Relaxed structures: P-3m1 La2O2S(01-11) on P4/nmm LaSF(101)

2 cells of La2O2S(01-11) on 2 of LaSF(101), with [2-1-10] along [010]; the film is strained by +3.3% and −0.1% in the plane and −0.6% along its normal. The learned potential PET-MAD placed the film on the substrate, for up to three pairs of terminations. DFT then relaxed up to 6 Å on each side of the interface, with the rest of the substrate held and the rest of the film rigid, and the same atoms of each slab alone.

The interface (24 F, 48 La, 24 O and 36 S atoms), relaxed in r2SCAN+rVV10:
132
Lattice="4.0386 0 0 0 16.046 0 0 0 51.84" pbc="T T F"
S 2.026 1.739 6.764
S 2.026 9.762 6.764
F 2.014 5.128 7.223
F 2.014 13.151 7.223
La 0.004 3.432 7.894
La 0.004 11.455 7.894
La 2.018 7.359 8.24
La 2.018 15.382 8.24
F 4.035 6.023 8.805
F 4.035 14.046 8.805
S 4.038 0.999 9.545
S 4.038 9.022 9.545
S 2.02 3.841 10.15
S 2.02 11.864 10.15
F 2.02 6.922 10.718
F 2.02 14.945 10.718
La 0 5.497 11.496
La 0 13.52 11.496
La 2.02 1.307 11.671
La 2.02 9.33 11.671
F 0 7.914 12.467
F 0 15.937 12.467
S 0 2.993 12.997
S 0 11.016 12.997
S 2.019 5.829 13.682
S 2.019 13.852 13.682
F 2.019 0.908 14.212
F 2.019 8.931 14.212
La 0 7.556 15.013
La 0 15.579 15.013
La 2.019 3.299 15.156
La 2.019 11.322 15.156
F 0 1.924 15.957
F 0 9.947 15.957
S 0 5.026 16.487
S 0 13.049 16.487
S 2.019 7.862 17.172
S 2.019 15.885 17.172
F 2.019 2.941 17.701
F 2.019 10.964 17.701
La 0 1.566 18.503
La 0 9.589 18.503
La 2.019 5.332 18.645
La 2.019 13.355 18.645
F 0 3.957 19.446
F 0 11.98 19.446
S 0 7.059 19.976
S 0 15.082 19.976
S 2.019 1.872 20.661
S 2.019 9.895 20.661
F 2.019 4.974 21.191
F 2.019 12.997 21.191
La 4.015 3.589 21.988
La 0.023 11.613 21.988
La 2.05 7.37 22.147
La 1.988 15.393 22.147
F 4.036 5.995 22.961
F 0.002 14.018 22.961
S 3.935 1.042 23.465
S 0.103 9.064 23.465
S 1.951 3.935 24.132
S 2.086 11.958 24.133
F 2.125 6.923 24.851
F 1.912 14.946 24.851
La 0 5.603 25.481
La 4.037 13.626 25.481
La 1.736 1.401 25.703
La 2.3 9.424 25.703
F 0.304 7.883 26.374
F 3.732 15.906 26.374
S 3.716 3.17 26.82
S 0.321 11.193 26.82
O 1.516 1.114 28.103
O 2.52 9.137 28.102
S 2.704 5.877 28.629
S 1.33 13.899 28.629
La 3.45 0.099 28.847
La 0.586 8.122 28.847
La 1.415 3.291 29.125
La 2.62 11.315 29.125
O 3.4 2.232 29.992
O 0.635 10.255 29.991
O 0.888 7.537 31.184
O 3.146 15.56 31.184
La 2.929 6.443 31.87
La 1.105 14.466 31.87
S 1.074 4.101 32.038
S 2.96 12.124 32.037
La 3.152 1.733 32.277
La 0.882 9.756 32.277
O 1.107 0.599 32.992
O 2.928 8.622 32.992
O 3.025 5.954 34.242
O 1.005 13.977 34.242
La 1.006 4.824 34.984
La 3.025 12.847 34.984
S 3.026 2.461 35.16
S 1.006 10.484 35.16
La 1.01 0.092 35.339
La 3.03 8.116 35.339
O 1.01 6.986 36.086
O 3.029 15.009 36.086
O 1.005 4.324 37.347
O 3.025 12.347 37.347
La 3.025 3.193 38.089
La 1.006 11.216 38.089
S 1.006 0.83 38.265
S 3.026 8.853 38.265
La 1.01 6.485 38.444
La 3.03 14.508 38.444
O 3.029 5.355 39.191
O 1.01 13.378 39.191
O 3.025 2.693 40.452
O 1.005 10.716 40.452
La 1.004 1.577 41.141
La 3.024 9.6 41.141
S 1.004 7.236 41.343
S 3.023 15.259 41.343
La 3.026 4.883 41.569
La 1.007 12.906 41.569
O 1.008 3.751 42.275
O 3.027 11.774 42.275
O 1.007 1.038 43.43
O 3.027 9.062 43.43
La 1.004 8.007 44.171
La 3.023 16.03 44.171
S 3.024 5.683 44.51
S 1.005 13.706 44.51
La 1.007 3.219 44.585
La 3.026 11.242 44.585
O 3.027 2.13 45.094
O 1.007 10.153 45.094

The strained slab of P-3m1 La2O2S(01-11) alone (24 La, 24 O and 12 S atoms), relaxed in r2SCAN+rVV10:
60
Lattice="4.0386 0 0 0 16.046 0 0 0 30.24" pbc="T T F"
O 1.006 1.206 6.715
O 3.025 9.229 6.715
La 3.025 0.121 7.23
La 1.006 8.144 7.23
S 3.025 5.679 7.299
S 1.006 13.702 7.299
La 1.006 3.366 7.64
La 3.025 11.389 7.64
O 3.025 2.31 8.378
O 1.006 10.334 8.378
O 1.006 7.594 9.54
O 3.025 15.617 9.54
La 3.025 6.465 10.251
La 1.005 14.488 10.251
S 1.006 4.11 10.476
S 3.025 12.133 10.476
La 3.025 1.759 10.682
La 1.006 9.782 10.682
O 1.006 0.629 11.386
O 3.025 8.652 11.386
O 3.023 5.99 12.645
O 1.004 14.013 12.645
La 1.004 4.86 13.387
La 3.024 12.883 13.387
S 3.024 2.497 13.563
S 1.005 10.52 13.563
La 1.009 0.129 13.742
La 3.028 8.152 13.742
O 1.008 7.022 14.489
O 3.027 15.045 14.489
O 1.004 4.359 15.75
O 3.023 12.383 15.75
La 3.024 3.229 16.492
La 1.004 11.252 16.492
S 1.005 0.866 16.668
S 3.024 8.889 16.668
La 1.009 6.521 16.847
La 3.028 14.544 16.847
O 3.027 5.391 17.594
O 1.008 13.414 17.594
O 3.023 2.729 18.855
O 1.004 10.752 18.855
La 1.003 1.613 19.544
La 3.022 9.636 19.544
S 1.002 7.272 19.746
S 3.022 15.295 19.746
La 3.025 4.919 19.972
La 1.005 12.942 19.972
O 1.006 3.787 20.678
O 3.025 11.81 20.678
O 1.006 1.075 21.833
O 3.025 9.098 21.833
La 3.022 0.02 22.574
La 1.002 8.043 22.574
S 3.022 5.719 22.913
S 1.003 13.742 22.913
La 1.005 3.255 22.988
La 3.024 11.278 22.988
O 3.025 2.166 23.497
O 1.006 10.189 23.497
